Relaxed structures: Ti5Ge3 on Cd2SeTe(001)

The contact is strained to fit the semiconductor's face, in one or more orientations, and the learned potential PET-MAD chose the terminations. DFT then relaxed each cell, with the semiconductor's middle held.

A periodic cell with two interfaces (Cd32Ge25Se22Te17Ti48), relaxed in r2SCAN:
144
Lattice="9.0005 0 0 0 9.0015 0 -2.706 3.2374 41.4613" pbc="T T T"
Cd 2.25 2.25 0
Cd 6.75 2.25 0
Cd 2.25 6.751 0
Cd 6.75 6.751 0
Te 0 2.25 1.693
Te 4.5 2.25 1.693
Te 0 6.751 1.693
Te 4.5 6.751 1.693
Cd 0 4.501 3.385
Cd 4.5 4.501 3.385
Cd 0 9.002 3.385
Cd 4.5 9.002 3.385
Se 2.25 4.501 4.854
Se 6.75 4.501 4.854
Se 2.25 9.002 4.854
Se 6.75 9.002 4.854
Cd 2.25 2.25 6.324
Cd 6.75 2.25 6.324
Cd 2.25 6.751 6.324
Cd 6.75 6.751 6.324
Te -0.013 2.225 8.043
Te 4.49 2.607 7.954
Te 4.512 6.721 8.047
Te -0.019 6.454 8.098
Cd 4.734 9.177 9.252
Cd -0.257 8.83 9.489
Cd 7.961 4.209 9.903
Cd 4.748 4.639 10.09
Se 6.719 9.732 11.165
Se 6.947 6.573 11.447
Se 3.517 0.984 11.475
Se 1.084 4.006 11.704
Se 3.231 6.385 11.767
Ge 6.176 3.763 12.124
Se 0.68 9.179 12.185
Ti -0.779 2.28 12.562
Ti -0.721 5.252 13.141
Ti 5.192 1.395 13.25
Ti 2.201 2.258 13.183
Ti 7.414 8.238 13.247
Ti 5.178 5.984 13.294
Ti 2.896 8.262 13.35
Ti 2.166 5.201 13.816
Ge 4.115 3.647 14.3
Ge 0.604 7.103 14.384
Ti 6.72 3.791 14.721
Ge 0.312 3.344 14.761
Ti 0.742 9.751 14.767
Ge 7.156 1.2 14.883
Ge 6.865 6.356 15.189
Ge 3.312 9.914 15.226
Ti 5.242 8.287 15.509
Ti 5.252 2.334 16.302
Ti 4.463 5.314 16.263
Ti 2.276 7.527 16.28
Ti -0.719 8.304 16.313
Ti 2.272 3.103 16.368
Ti 0.054 5.29 16.376
Ti -0.736 2.31 17.049
Ge 6.688 4.259 17.403
Ge 1.214 9.742 17.416
Ti 6.799 6.83 17.849
Ge 6.382 9.433 17.754
Ge 4.203 7.244 17.931
Ti 3.792 9.85 17.866
Ge 3.905 3.433 18.308
Ge 0.382 6.943 18.309
Ti 2.326 5.37 18.692
Ti 1.543 2.371 19.4
Ti 6.12 2.382 19.411
Ti -0.685 4.585 19.401
Ti 5.344 5.358 19.404
Ti 2.312 8.391 19.404
Ti -0.669 9.159 19.409
Ti 5.333 8.381 20.108
Ge 7.271 6.808 20.491
Ge 3.761 10.319 20.494
Ti 3.861 3.907 20.944
Ge 3.46 6.506 20.873
Ti 0.86 6.911 20.943
Ge 1.257 4.312 21.055
Ge 6.434 4.011 21.41
Ge 0.962 9.489 21.394
Ti -0.636 2.414 21.759
Ti -1.417 8.46 22.43
Ti 5.412 10.648 22.429
Ti 2.426 2.408 22.487
Ti -0.652 5.479 22.495
Ti 5.382 6.237 22.545
Ti 3.194 8.433 22.54
Ti 2.418 5.459 23.274
Ge 4.353 3.833 23.616
Ge 0.804 7.415 23.585
Ge 0.524 3.58 23.843
Ti 0.954 9.983 24.05
Ti 6.921 4.001 24.088
Ge 7.301 10.366 24.137
Ge 7.026 6.634 24.479
Ge 3.602 10.086 24.461
Ti 5.53 8.571 25.111
Ti 2.447 3.271 25.495
Ti 0.278 5.541 25.458
Ti 4.674 5.528 25.506
Ti 2.414 7.825 25.554
Ti -0.563 8.518 25.645
Ti 5.451 2.477 25.688
Ti -0.433 2.559 26.069
Se 1.428 10.049 26.648
Te 6.984 4.54 26.912
Se 4.335 7.473 27.19
Se 0.642 7.107 27.382
Se 3.938 3.416 27.586
Cd 6.685 9.509 27.739
Cd 1.114 4.353 28.001
Cd 4.333 5.625 29.332
Cd 3.783 10.427 29.589
Te 1.254 10.028 30.448
Te 6.804 5.597 30.503
Te 6.333 10.018 30.534
Te 1.842 5.407 30.567
Cd 1.714 7.841 32.134
Cd 6.342 3.421 32.17
Cd 6.236 7.692 32.24
Cd 1.81 3.126 32.254
Se 3.964 7.741 33.643
Se -0.452 3.239 33.712
Se 4.097 3.227 33.658
Se -0.481 7.747 33.702
Cd -0.456 5.488 35.137
Cd 4.044 5.488 35.137
Cd -0.456 9.989 35.137
Cd 4.044 9.989 35.137
Te 1.794 5.488 36.83
Te 6.294 5.488 36.83
Te 1.794 9.989 36.83
Te 6.294 9.989 36.83
Cd 1.794 3.237 38.522
Cd 6.294 3.237 38.522
Cd 1.794 7.738 38.522
Cd 6.294 7.738 38.522
Se -0.456 3.237 39.991
Se 4.044 3.237 39.991
Se -0.456 7.738 39.991
Se 4.044 7.738 39.991
